Relaxed crystal structures

GdPtPb (P-62m), relaxed in r2SCAN:
{"group": "P-62m", "cell": {"a": 7.683, "c": 4.059}, "sites": [["Gd", "3g", 0.5957, 0, 0.5], ["Pb", "3f", 0.2615, 0, 0], ["Pt", "2c", "1/3", "2/3", 0], ["Pt", "1b", 0, 0, 0.5]]}

GdRhPb (P-62m), relaxed in r2SCAN:
{"group": "P-62m", "cell": {"a": 7.748, "c": 3.837}, "sites": [["Gd", "3g", 0.5953, 0, 0.5], ["Pb", "3f", 0.2651, 0, 0], ["Rh", "2c", "1/3", "2/3", 0], ["Rh", "1b", 0, 0, 0.5]]}

GdNiPb (Pnma), relaxed in r2SCAN:
{"group": "Pnma", "cell": {"a": 7.28, "b": 4.558, "c": 7.775}, "sites": [["Gd", "4c", 0.0145, 0.25, 0.7018], ["Ni", "4c", 0.2954, 0.25, 0.417], ["Pb", "4c", 0.1888, 0.25, 0.0879]]}

GdIrPb (P-62m), relaxed in r2SCAN:
{"group": "P-62m", "cell": {"a": 7.698, "c": 3.918}, "sites": [["Gd", "3g", 0.5946, 0, 0.5], ["Pb", "3f", 0.2629, 0, 0], ["Ir", "2c", "1/3", "2/3", 0], ["Ir", "1b", 0, 0, 0.5]]}

GdRuPb (P-62m), relaxed in r2SCAN:
{"group": "P-62m", "cell": {"a": 7.692, "c": 3.896}, "sites": [["Gd", "3g", 0.5954, 0, 0.5], ["Pb", "3f", 0.2631, 0, 0], ["Ru", "2c", "1/3", "2/3", 0], ["Ru", "1b", 0, 0, 0.5]]}

Gd4Rh7Pb6 (Im-3m), relaxed in r2SCAN:
{"group": "Im-3m", "cell": {"a": 8.916}, "sites": [["Gd", "8c", 0.25, 0.25, 0.25], ["Rh", "2a", 0, 0, 0], ["Rh", "12d", 0.25, 0, 0.5], ["Pb", "12e", 0.315, 0, 0]]}

GdNiPb (P-62m), relaxed in r2SCAN:
{"group": "P-62m", "cell": {"a": 7.447, "c": 3.965}, "sites": [["Gd", "3g", 0.5948, 0, 0.5], ["Pb", "3f", 0.2609, 0, 0], ["Ni", "2c", "1/3", "2/3", 0], ["Ni", "1b", 0, 0, 0.5]]}

GdRh3Pb2 (P-3m1), relaxed in r2SCAN:
{"group": "P-3m1", "cell": {"a": 4.714, "c": 5.974}, "sites": [["Gd", "1a", 0, 0, 0], ["Pb", "2d", "1/3", "2/3", 0.2929], ["Rh", "1b", 0, 0, 0.5], ["Rh", "2d", "1/3", "2/3", 0.7481]]}

Gd5NiPb3 (P63/mcm), relaxed in r2SCAN:
{"group": "P6_3/mcm", "cell": {"a": 9.276, "c": 6.706}, "sites": [["Gd", "4d", "1/3", "2/3", 0], ["Gd", "6g", 0.2389, 0, 0.25], ["Pb", "6g", 0.6006, 0, 0.25], ["Ni", "2b", 0, 0, 0]]}

GdRhPb2 (Cmcm), relaxed in r2SCAN:
{"group": "Cmcm", "cell": {"a": 4.584, "b": 11.278, "c": 7.376}, "sites": [["Gd", "4c", 0, 0.4294, 0.25], ["Rh", "4c", 0, 0.6808, 0.25], ["Pb", "8f", 0, 0.1418, 0.0353]]}

GdPdPb (P-62m), relaxed in r2SCAN:
{"group": "P-62m", "cell": {"a": 7.74, "c": 4.005}, "sites": [["Gd", "3g", 0.5964, 0, 0.5], ["Pb", "3f", 0.2629, 0, 0], ["Pd", "2c", "1/3", "2/3", 0], ["Pd", "1b", 0, 0, 0.5]]}
